Relaxed structures: I4/mmm Sr2TiO4(110) on R-3c Al2O3(01-12)

2 cells of Sr2TiO4(110) on 3 of Al2O3(01-12), with [1-1-1] along [20-2-1]; the film is strained by +4.2% and +1.3% in the plane and −1.4% along its normal. The learned potential PET-MAD placed the film on the substrate, for up to three pairs of terminations. DFT then relaxed up to 6 Å on each side of the interface, with the rest of the substrate held and the rest of the film rigid, and the same atoms of each slab alone.

The interface (60 Al, 146 O, 28 Sr and 14 Ti atoms), relaxed in r2SCAN+rVV10:
248
Lattice="4.7491 5.1145 0 -9.4981 5.1145 0 0 0 50.4" pbc="T T F"
O -1.608 1.017 7.375
O -5.515 3.575 7.377
O -0.766 3.575 7.377
O -6.357 6.132 7.375
O -1.608 6.132 7.375
O -5.515 8.689 7.377
Al -0.135 0.123 7.784
Al -2.239 2.68 7.784
Al -4.884 5.237 7.784
Al -0.135 5.237 7.784
Al -6.988 7.795 7.784
Al -2.239 7.795 7.784
O 0.93 1.597 8.29
O -3.304 4.154 8.29
O 1.445 4.154 8.29
O -3.819 6.712 8.29
O 0.93 6.712 8.29
O -3.304 9.268 8.29
Al -4.731 3.032 9.066
Al 0.019 3.032 9.066
Al -7.141 5.589 9.065
Al -2.392 5.589 9.065
Al 2.357 5.589 9.065
Al -4.731 8.146 9.066
O -1.639 2.291 9.515
O -5.484 4.849 9.515
O -0.735 4.849 9.515
O 4.014 4.849 9.515
O -6.388 7.406 9.515
O -1.639 7.406 9.515
O -4.013 3.118 10.792
O 0.736 3.118 10.792
O -7.86 5.676 10.791
O -3.111 5.676 10.791
O 1.638 5.676 10.791
O -4.013 8.232 10.792
Al -2.373 2.348 11.177
Al -4.75 4.905 11.178
Al -0.001 4.905 11.178
Al -7.122 7.462 11.177
Al -2.373 7.463 11.177
Al -4.75 10.02 11.178
O -0.92 1.233 11.885
O -6.203 3.791 11.885
O -1.454 3.791 11.885
O 3.295 3.791 11.885
O -5.669 6.348 11.885
O -0.92 6.348 11.885
Al -4.749 2.676 12.593
Al 0 2.676 12.593
Al -7.124 5.233 12.593
Al -2.375 5.233 12.593
Al 2.375 5.233 12.593
Al -4.749 7.79 12.593
O -3.102 1.909 12.948
O 1.647 1.909 12.948
O -4.022 4.466 12.948
O 0.727 4.466 12.948
O -3.102 7.023 12.948
O -4.022 9.58 12.948
O -0.727 2.763 14.294
O -6.396 5.32 14.294
O -1.647 5.32 14.294
O 3.102 5.32 14.294
O -5.476 7.878 14.294
O -0.727 7.878 14.294
Al -2.374 1.996 14.649
Al -4.749 4.553 14.649
Al 0 4.553 14.649
Al -7.124 7.11 14.649
Al -2.374 7.11 14.649
Al -4.749 9.668 14.649
O -3.295 3.438 15.357
O 1.454 3.438 15.357
O -8.578 5.995 15.357
O -3.829 5.995 15.357
O 0.92 5.995 15.357
O -3.295 8.553 15.357
Al 0 2.323 16.065
Al -7.124 4.881 16.065
Al -2.374 4.881 16.065
Al 2.374 4.881 16.065
Al -4.749 7.438 16.065
Al 0 7.438 16.065
O -1.647 1.556 16.42
O -5.476 4.113 16.42
O -0.727 4.113 16.42
O -6.396 6.671 16.42
O -1.647 6.671 16.42
O -5.476 9.228 16.42
O -4.022 2.411 17.766
O 0.727 2.411 17.766
O -7.851 4.968 17.766
O -3.102 4.968 17.766
O 1.647 4.968 17.766
O -4.022 7.525 17.766
Al -2.375 1.643 18.121
Al -4.749 4.201 18.121
Al 0 4.201 18.121
Al -7.124 6.758 18.121
Al -2.374 6.758 18.121
Al -4.749 9.315 18.121
O -0.922 0.53 18.816
O -1.459 3.09 18.816
O -5.667 5.642 18.811
O -0.921 5.642 18.835
O -6.203 8.197 18.824
O -1.452 8.194 18.824
Al -0.005 1.978 19.511
Al -7.121 4.52 19.511
Al 2.367 4.526 19.528
Al -4.733 7.068 19.535
Al -2.367 4.532 19.559
Al -0.013 7.086 19.562
O -4.008 3.754 19.92
O 0.717 3.766 19.901
O -7.857 6.312 19.894
O -3.096 6.306 19.935
O 1.627 6.313 19.915
O -4.014 8.866 19.903
O -0.774 2.063 21.166
O -6.347 4.594 21.161
O 3.073 4.594 21.198
O -5.46 7.14 21.218
O -1.652 4.597 21.271
O -0.716 7.153 21.274
Al -4.676 3.838 21.645
Al -0.015 3.875 21.612
Al -7.109 6.415 21.583
Al 2.333 6.391 21.626
Al -4.779 8.932 21.591
Al -2.358 6.348 21.688
O 1.422 2.697 22.292
O -8.583 5.251 22.31
O -3.285 2.731 22.397
O -3.819 5.288 22.438
O 0.914 5.263 22.425
O -3.27 7.827 22.396
Al -0.074 1.617 22.779
Al -7.015 4.176 22.796
Al 2.396 4.182 23.006
Al -4.847 6.732 23.059
Al -0.052 6.798 23.102
Al -2.332 4.165 23.203
O -5.503 8.505 23.248
O -6.473 5.872 23.309
O 3.181 5.909 23.302
O -0.701 3.26 23.436
O -5.499 3.417 23.395
O -1.588 5.877 23.452
O 2.128 3.779 24.779
O 0.551 6.729 24.834
O -4.664 6.931 24.845
O -2.798 4.039 24.999
Ti -5.605 8.498 25.316
Sr 0.05 4.532 25.452
Sr -1.814 1.507 25.632
Ti -4.46 3.272 25.673
Sr -6.926 5.577 25.831
Sr -2.746 6.402 25.801
O -4.652 9.952 25.809
O -1.492 8.401 26.073
O -4.605 5.15 27.048
O -5.993 7.68 26.997
O 1.898 5.014 27.141
O -3.729 2.575 27.192
O -1.045 2.127 28.183
Ti -5.197 6.365 28.346
O -7.207 5.555 28.41
Ti 1.403 6.18 28.414
Sr -4.949 9.744 28.4
Sr 1.342 2.872 28.531
O -0.361 5.613 28.545
O -3.545 7.239 28.51
Sr -2.491 4.31 28.587
Sr -1.259 8.284 28.567
O -3.619 2.514 29.841
O -4.791 5.092 29.789
O 2.241 5.104 29.795
O -5.98 7.684 29.784
Sr -1.325 1.998 31.155
O 1.072 2.951 31.153
Ti -4.223 3.798 31.154
Ti 2.901 3.798 31.154
O -2.395 4.639 31.153
Sr -7.121 5.601 31.154
Sr 0.002 5.601 31.154
Sr -3.7 7.112 31.155
O -1.303 8.066 31.153
O -4.769 9.754 31.153
O -3.629 2.517 32.505
O -4.817 5.075 32.505
O 2.306 5.075 32.505
O -6.004 7.632 32.505
O -1.207 2.082 33.858
Sr 1.19 3.043 33.859
Sr -2.512 4.555 33.86
O -7.239 5.508 33.858
O -0.116 5.508 33.858
Ti -5.41 6.355 33.859
Ti 1.714 6.355 33.859
O -3.582 7.197 33.858
Sr -1.185 8.158 33.859
Sr -4.887 9.669 33.86
O -3.63 2.518 35.211
O -4.816 5.075 35.21
O 2.307 5.075 35.21
O -6.005 7.632 35.211
Sr -1.325 1.998 36.566
O 1.072 2.951 36.563
Ti -4.223 3.798 36.564
Ti 2.901 3.798 36.564
O -2.395 4.639 36.563
Sr -7.121 5.601 36.565
Sr 0.002 5.601 36.565
Sr -3.7 7.112 36.566
O -1.303 8.066 36.563
O -4.769 9.754 36.563
O -3.607 2.499 37.846
O -5.982 7.614 37.846
O -4.808 5.049 37.977
O 2.316 5.049 37.977
Sr 1.183 3.06 39.244
Sr -2.514 4.553 39.229
Sr -1.192 8.174 39.244
Sr -4.888 9.667 39.229
O -1.206 2.102 39.287
O -7.278 5.547 39.267
O -0.154 5.547 39.267
Ti -5.397 6.326 39.292
Ti 1.727 6.326 39.292
O -3.58 7.216 39.287
O -3.732 2.691 40.418
O -6.107 7.806 40.418
O -4.944 5.309 40.775
O 2.18 5.309 40.775
Sr -1.218 1.943 41.929
O -2.545 4.728 41.94
Sr -7.171 5.515 41.907
Sr -0.048 5.515 41.907
Sr -3.592 7.057 41.929
O -4.92 9.842 41.94
O 1.083 3.146 41.957
Ti -4.109 3.543 41.978
Ti 3.015 3.543 41.978
O -1.291 8.261 41.957
O -3.502 2.237 43.011
O -5.876 7.352 43.011

The strained slab of I4/mmm Sr2TiO4(110) alone (56 O, 28 Sr and 14 Ti atoms), relaxed in r2SCAN+rVV10:
98
Lattice="4.7491 5.1145 0 -9.4981 5.1145 0 0 0 32" pbc="T T F"
O -3.517 2.225 6.856
O -5.892 7.339 6.856
Sr -1.239 1.935 7.947
O 1.074 3.121 7.925
Ti -4.121 3.527 7.894
Ti 3.002 3.527 7.894
O -2.547 4.698 7.945
Sr -3.614 7.05 7.947
O -1.3 8.235 7.925
O -4.922 9.812 7.946
Sr -7.184 5.502 7.963
Sr -0.06 5.503 7.964
O -4.947 5.285 9.084
O 2.176 5.285 9.084
O -3.738 2.659 9.442
O -6.113 7.773 9.442
O -1.212 2.08 10.57
Sr 1.168 3.032 10.624
Sr -2.516 4.526 10.636
O -7.285 5.515 10.587
O -0.162 5.516 10.587
Ti -5.406 6.3 10.572
Ti 1.719 6.301 10.572
O -3.586 7.194 10.57
Sr -1.206 8.145 10.624
Sr -4.889 9.639 10.636
O -4.816 5.026 11.887
O 2.308 5.026 11.887
O -3.619 2.474 12.01
O -5.993 7.588 12.01
Sr -1.333 1.971 13.298
O 1.064 2.925 13.296
Ti -4.231 3.772 13.297
Ti 2.893 3.772 13.297
O -2.402 4.613 13.296
Sr -7.129 5.574 13.297
Sr -0.005 5.574 13.297
Sr -3.707 7.086 13.298
O -1.311 8.04 13.296
O -4.777 9.728 13.296
O -3.637 2.491 14.649
O -4.825 5.048 14.649
O 2.298 5.048 14.649
O -6.011 7.606 14.649
O -1.215 2.056 16.001
Sr 1.182 3.017 16.003
Sr -2.52 4.529 16.004
O -7.247 5.482 16.001
O -0.124 5.482 16.001
Ti -5.418 6.329 16.002
Ti 1.706 6.329 16.002
O -3.59 7.17 16.001
Sr -1.193 8.132 16.003
Sr -4.895 9.643 16.004
O -3.638 2.491 17.354
O -4.824 5.048 17.354
O 2.299 5.048 17.354
O -6.013 7.606 17.354
Sr -1.333 1.971 18.709
O 1.064 2.925 18.706
Ti -4.231 3.772 18.707
Ti 2.893 3.772 18.707
O -2.402 4.613 18.706
Sr -7.129 5.574 18.708
Sr -0.005 5.574 18.708
Sr -3.707 7.086 18.709
O -1.311 8.04 18.706
O -4.777 9.728 18.706
O -3.615 2.473 19.989
O -5.99 7.587 19.989
O -4.816 5.022 20.12
O 2.308 5.022 20.12
O -1.214 2.076 21.43
Sr 1.175 3.033 21.387
Sr -2.522 4.527 21.372
O -7.286 5.521 21.41
O -0.162 5.521 21.41
Ti -5.405 6.3 21.435
Ti 1.719 6.3 21.435
O -3.588 7.19 21.43
Sr -1.2 8.148 21.387
Sr -4.896 9.641 21.372
O -3.74 2.665 22.562
O -6.115 7.779 22.562
O -4.952 5.283 22.918
O 2.172 5.283 22.918
Sr -1.226 1.917 24.072
O 1.076 3.12 24.1
Ti -4.117 3.517 24.121
Ti 3.007 3.517 24.121
O -2.553 4.702 24.083
Sr -7.179 5.489 24.05
Sr -0.056 5.489 24.05
Sr -3.6 7.031 24.072
O -1.299 8.235 24.1
O -4.928 9.816 24.083
O -3.51 2.211 25.155
O -5.884 7.326 25.155
